Relaxed surfaces of Mo5Ir15Os4 (C2/m)

Miller indices refer to the conventional cell with roughly a = 9.5 Å, b = 5.5 Å, c = 26.5 Å, beta = 96.9°. A slab's termination, or an adsorbate's site, needn't be the most stable one. Unless it was free, the lattice is the bulk crystal's, which may come from another functional.

A (001) slab (30 Ir, 10 Mo and 8 Os atoms), relaxed in RPBE:
48
Lattice="5.526 0 0 -2.763 4.8144 0 0 0 39.0084" pbc="T T F"
Os 2.763 1.607 7.404
Ir 0 1.656 7.37
Ir -1.346 4.007 7.367
Ir 1.346 4.007 7.367
Mo 0 3.21 9.517
Ir 2.763 3.221 9.533
Ir 1.374 0.8 9.558
Ir 4.152 0.8 9.558
Os 0 1.607 11.741
Mo 2.763 1.621 11.76
Ir -1.387 4.011 11.757
Ir 1.387 4.011 11.757
Ir 1.376 0.808 13.963
Ir 4.15 0.808 13.963
Mo 0 3.195 13.97
Os 2.763 3.213 13.965
Os 0 1.605 16.18
Mo 2.763 1.624 16.165
Ir -1.386 4.017 16.17
Ir 1.386 4.017 16.17
Ir 1.377 0.804 18.385
Ir 4.149 0.804 18.385
Mo 0 3.203 18.378
Ir 2.763 3.215 18.403
Ir 0 1.6 20.605
Mo 2.763 1.611 20.631
Ir -1.386 4.011 20.623
Ir 1.386 4.011 20.623
Ir 1.377 0.797 22.838
Ir 4.149 0.797 22.838
Mo 0 3.191 22.844
Os 2.763 3.209 22.828
Os 0 1.602 25.043
Mo 2.763 1.62 25.039
Ir -1.387 4.006 25.045
Ir 1.387 4.006 25.045
Mo 0 3.194 27.248
Ir 1.376 0.804 27.251
Ir 4.15 0.804 27.251
Os 2.763 3.208 27.268
Ir 0 1.593 29.475
Mo 2.763 1.605 29.492
Ir -1.389 4.015 29.45
Ir 1.389 4.015 29.45
Ir 1.417 0.807 31.642
Ir 4.109 0.807 31.642
Os 0 3.207 31.605
Ir 2.763 3.158 31.639

A (001) slab with N added as an adsorbate (30 Ir, 10 Mo, 1 N and 8 Os atoms), relaxed in RPBE with the first 40 atoms held:
49
Lattice="5.526 0 0 -2.763 4.8144 0 0 0 39.0084" pbc="T T F"
Ir 0 1.656 6.12
Ir -1.346 4.007 6.117
Ir 1.346 4.007 6.117
Os 2.763 1.607 6.154
Ir 1.374 0.8 8.308
Ir 4.152 0.8 8.308
Mo 0 3.21 8.267
Ir 2.763 3.221 8.283
Os 0 1.607 10.491
Mo 2.763 1.621 10.51
Ir -1.387 4.011 10.507
Ir 1.387 4.011 10.507
Ir 1.376 0.808 12.713
Ir 4.15 0.808 12.713
Mo 0 3.195 12.72
Os 2.763 3.213 12.715
Os 0 1.605 14.93
Mo 2.763 1.624 14.915
Ir -1.386 4.017 14.92
Ir 1.386 4.017 14.92
Ir 1.377 0.804 17.135
Ir 4.149 0.804 17.135
Mo 0 3.203 17.128
Ir 2.763 3.215 17.153
Ir 0 1.6 19.355
Mo 2.763 1.611 19.381
Ir -1.386 4.011 19.373
Ir 1.386 4.011 19.373
Ir 1.377 0.797 21.588
Ir 4.149 0.797 21.588
Mo 0 3.191 21.594
Os 2.763 3.209 21.578
Os 0 1.602 23.793
Mo 2.763 1.62 23.789
Ir -1.387 4.006 23.795
Ir 1.387 4.006 23.795
Ir 1.376 0.804 26.001
Ir 4.15 0.804 26.001
Mo 0 3.194 25.998
Os 2.763 3.208 26.018
Ir -0.029 1.579 28.231
Ir -1.414 3.989 28.208
Ir 1.374 4.003 28.171
Mo 2.797 1.619 28.252
Ir 1.443 0.826 30.359
Os -0.026 3.191 30.411
Ir 4.19 0.888 30.478
Ir 2.864 3.189 30.476
N 1.319 3.971 31.516

A (001) slab with N added as an adsorbate (30 Ir, 10 Mo, 1 N and 8 Os atoms), relaxed in RPBE with the first 40 atoms held:
49
Lattice="5.526 0 0 -2.763 4.8144 0 0 0 39.0084" pbc="T T F"
Ir 0 1.656 6.12
Ir -1.346 4.007 6.117
Ir 1.346 4.007 6.117
Os 2.763 1.607 6.154
Ir 1.374 0.8 8.308
Ir 4.152 0.8 8.308
Mo 0 3.21 8.267
Ir 2.763 3.221 8.283
Os 0 1.607 10.491
Mo 2.763 1.621 10.51
Ir -1.387 4.011 10.507
Ir 1.387 4.011 10.507
Ir 1.376 0.808 12.713
Ir 4.15 0.808 12.713
Mo 0 3.195 12.72
Os 2.763 3.213 12.715
Os 0 1.605 14.93
Mo 2.763 1.624 14.915
Ir -1.386 4.017 14.92
Ir 1.386 4.017 14.92
Ir 1.377 0.804 17.135
Ir 4.149 0.804 17.135
Mo 0 3.203 17.128
Ir 2.763 3.215 17.153
Ir 0 1.6 19.355
Mo 2.763 1.611 19.381
Ir -1.386 4.011 19.373
Ir 1.386 4.011 19.373
Ir 1.377 0.797 21.588
Ir 4.149 0.797 21.588
Mo 0 3.191 21.594
Os 2.763 3.209 21.578
Os 0 1.602 23.793
Mo 2.763 1.62 23.789
Ir -1.387 4.006 23.795
Ir 1.387 4.006 23.795
Ir 1.376 0.804 26.001
Ir 4.15 0.804 26.001
Mo 0 3.194 25.998
Os 2.763 3.208 26.018
Ir 0 1.569 28.224
Mo 2.763 1.629 28.231
Ir -1.381 4.02 28.192
Ir 1.381 4.02 28.192
Os 0 3.144 30.447
Ir 2.763 3.215 30.383
Ir 1.34 0.904 30.468
Ir 4.187 0.904 30.468
N 0 4.735 31.493

A (001) slab with N added as an adsorbate (30 Ir, 10 Mo, 1 N and 8 Os atoms), relaxed in RPBE with the first 40 atoms held:
49
Lattice="5.526 0 0 -2.763 4.8144 0 0 0 39.0084" pbc="T T F"
Ir 0 1.656 6.12
Ir -1.346 4.007 6.117
Ir 1.346 4.007 6.117
Os 2.763 1.607 6.154
Ir 1.374 0.8 8.308
Ir 4.152 0.8 8.308
Mo 0 3.21 8.267
Ir 2.763 3.221 8.283
Os 0 1.607 10.491
Mo 2.763 1.621 10.51
Ir -1.387 4.011 10.507
Ir 1.387 4.011 10.507
Ir 1.376 0.808 12.713
Ir 4.15 0.808 12.713
Mo 0 3.195 12.72
Os 2.763 3.213 12.715
Os 0 1.605 14.93
Mo 2.763 1.624 14.915
Ir -1.386 4.017 14.92
Ir 1.386 4.017 14.92
Ir 1.377 0.804 17.135
Ir 4.149 0.804 17.135
Mo 0 3.203 17.128
Ir 2.763 3.215 17.153
Ir 0 1.6 19.355
Mo 2.763 1.611 19.381
Ir -1.386 4.011 19.373
Ir 1.386 4.011 19.373
Ir 1.377 0.797 21.588
Ir 4.149 0.797 21.588
Mo 0 3.191 21.594
Os 2.763 3.209 21.578
Os 0 1.602 23.793
Mo 2.763 1.62 23.789
Ir -1.387 4.006 23.795
Ir 1.387 4.006 23.795
Ir 1.376 0.804 26.001
Ir 4.15 0.804 26.001
Mo 0 3.194 25.998
Os 2.763 3.208 26.018
Ir 0 1.58 28.194
Mo 2.763 1.603 28.241
Ir -1.395 4.012 28.172
Ir 1.395 4.012 28.172
Ir 1.42 0.824 30.378
Ir 4.106 0.824 30.378
Ir 2.763 3.159 30.376
Os 0 3.218 30.802
N 0 3.214 32.465

A (001) slab with O added as an adsorbate (30 Ir, 10 Mo, 1 O and 8 Os atoms), relaxed in RPBE with the first 40 atoms held:
49
Lattice="5.526 0 0 -2.763 4.8144 0 0 0 39.0084" pbc="T T F"
Ir 0 1.656 6.12
Ir -1.346 4.007 6.117
Ir 1.346 4.007 6.117
Os 2.763 1.607 6.154
Ir 1.374 0.8 8.308
Ir 4.152 0.8 8.308
Mo 0 3.21 8.267
Ir 2.763 3.221 8.283
Os 0 1.607 10.491
Mo 2.763 1.621 10.51
Ir -1.387 4.011 10.507
Ir 1.387 4.011 10.507
Ir 1.376 0.808 12.713
Ir 4.15 0.808 12.713
Mo 0 3.195 12.72
Os 2.763 3.213 12.715
Os 0 1.605 14.93
Mo 2.763 1.624 14.915
Ir -1.386 4.017 14.92
Ir 1.386 4.017 14.92
Ir 1.377 0.804 17.135
Ir 4.149 0.804 17.135
Mo 0 3.203 17.128
Ir 2.763 3.215 17.153
Ir 0 1.6 19.355
Mo 2.763 1.611 19.381
Ir -1.386 4.011 19.373
Ir 1.386 4.011 19.373
Ir 1.377 0.797 21.588
Ir 4.149 0.797 21.588
Mo 0 3.191 21.594
Os 2.763 3.209 21.578
Os 0 1.602 23.793
Mo 2.763 1.62 23.789
Ir -1.387 4.006 23.795
Ir 1.387 4.006 23.795
Ir 1.376 0.804 26.001
Ir 4.15 0.804 26.001
Mo 0 3.194 25.998
Os 2.763 3.208 26.018
Ir 0.019 1.594 28.206
Mo 2.729 1.622 28.237
Ir -1.376 4.005 28.19
Ir 1.398 3.99 28.183
Ir 4.083 0.825 30.351
Os 0.068 3.164 30.41
Ir 1.342 0.899 30.46
Ir 2.651 3.175 30.464
O -1.304 3.964 31.599

A (001) slab with O added as an adsorbate (30 Ir, 10 Mo, 1 O and 8 Os atoms), relaxed in RPBE with the first 40 atoms held:
49
Lattice="5.526 0 0 -2.763 4.8144 0 0 0 39.0084" pbc="T T F"
Ir 0 1.656 6.12
Ir -1.346 4.007 6.117
Ir 1.346 4.007 6.117
Os 2.763 1.607 6.154
Ir 1.374 0.8 8.308
Ir 4.152 0.8 8.308
Mo 0 3.21 8.267
Ir 2.763 3.221 8.283
Os 0 1.607 10.491
Mo 2.763 1.621 10.51
Ir -1.387 4.011 10.507
Ir 1.387 4.011 10.507
Ir 1.376 0.808 12.713
Ir 4.15 0.808 12.713
Mo 0 3.195 12.72
Os 2.763 3.213 12.715
Os 0 1.605 14.93
Mo 2.763 1.624 14.915
Ir -1.386 4.017 14.92
Ir 1.386 4.017 14.92
Ir 1.377 0.804 17.135
Ir 4.149 0.804 17.135
Mo 0 3.203 17.128
Ir 2.763 3.215 17.153
Ir 0 1.6 19.355
Mo 2.763 1.611 19.381
Ir -1.386 4.011 19.373
Ir 1.386 4.011 19.373
Ir 1.377 0.797 21.588
Ir 4.149 0.797 21.588
Mo 0 3.191 21.594
Os 2.763 3.209 21.578
Os 0 1.602 23.793
Mo 2.763 1.62 23.789
Ir -1.387 4.006 23.795
Ir 1.387 4.006 23.795
Ir 1.376 0.804 26.001
Ir 4.15 0.804 26.001
Mo 0 3.194 25.998
Os 2.763 3.208 26.018
Ir 0 1.595 28.209
Mo 2.763 1.629 28.234
Ir -1.378 4.015 28.208
Ir 1.378 4.015 28.208
Ir 1.388 0.87 30.425
Ir 4.138 0.87 30.425
Os 0 3.155 30.438
Ir 2.763 3.195 30.388
O 0 4.699 31.72

A (001) slab with O added as an adsorbate (30 Ir, 10 Mo, 1 O and 8 Os atoms), relaxed in RPBE with the first 40 atoms held:
49
Lattice="5.526 0 0 -2.763 4.8144 0 0 0 39.0084" pbc="T T F"
Ir 0 1.656 6.12
Ir -1.346 4.007 6.117
Ir 1.346 4.007 6.117
Os 2.763 1.607 6.154
Ir 1.374 0.8 8.308
Ir 4.152 0.8 8.308
Mo 0 3.21 8.267
Ir 2.763 3.221 8.283
Os 0 1.607 10.491
Mo 2.763 1.621 10.51
Ir -1.387 4.011 10.507
Ir 1.387 4.011 10.507
Ir 1.376 0.808 12.713
Ir 4.15 0.808 12.713
Mo 0 3.195 12.72
Os 2.763 3.213 12.715
Os 0 1.605 14.93
Mo 2.763 1.624 14.915
Ir -1.386 4.017 14.92
Ir 1.386 4.017 14.92
Ir 1.377 0.804 17.135
Ir 4.149 0.804 17.135
Mo 0 3.203 17.128
Ir 2.763 3.215 17.153
Ir 0 1.6 19.355
Mo 2.763 1.611 19.381
Ir -1.386 4.011 19.373
Ir 1.386 4.011 19.373
Ir 1.377 0.797 21.588
Ir 4.149 0.797 21.588
Mo 0 3.191 21.594
Os 2.763 3.209 21.578
Os 0 1.602 23.793
Mo 2.763 1.62 23.789
Ir -1.387 4.006 23.795
Ir 1.387 4.006 23.795
Ir 1.376 0.804 26.001
Ir 4.15 0.804 26.001
Mo 0 3.194 25.998
Os 2.763 3.208 26.018
Ir 0 1.594 28.207
Mo 2.763 1.607 28.22
Ir -1.384 4.009 28.185
Ir 1.384 4.009 28.185
Ir 1.423 0.829 30.361
Ir 4.103 0.829 30.361
Ir 2.763 3.153 30.359
Os 0 3.209 30.663
O 0 3.235 32.379
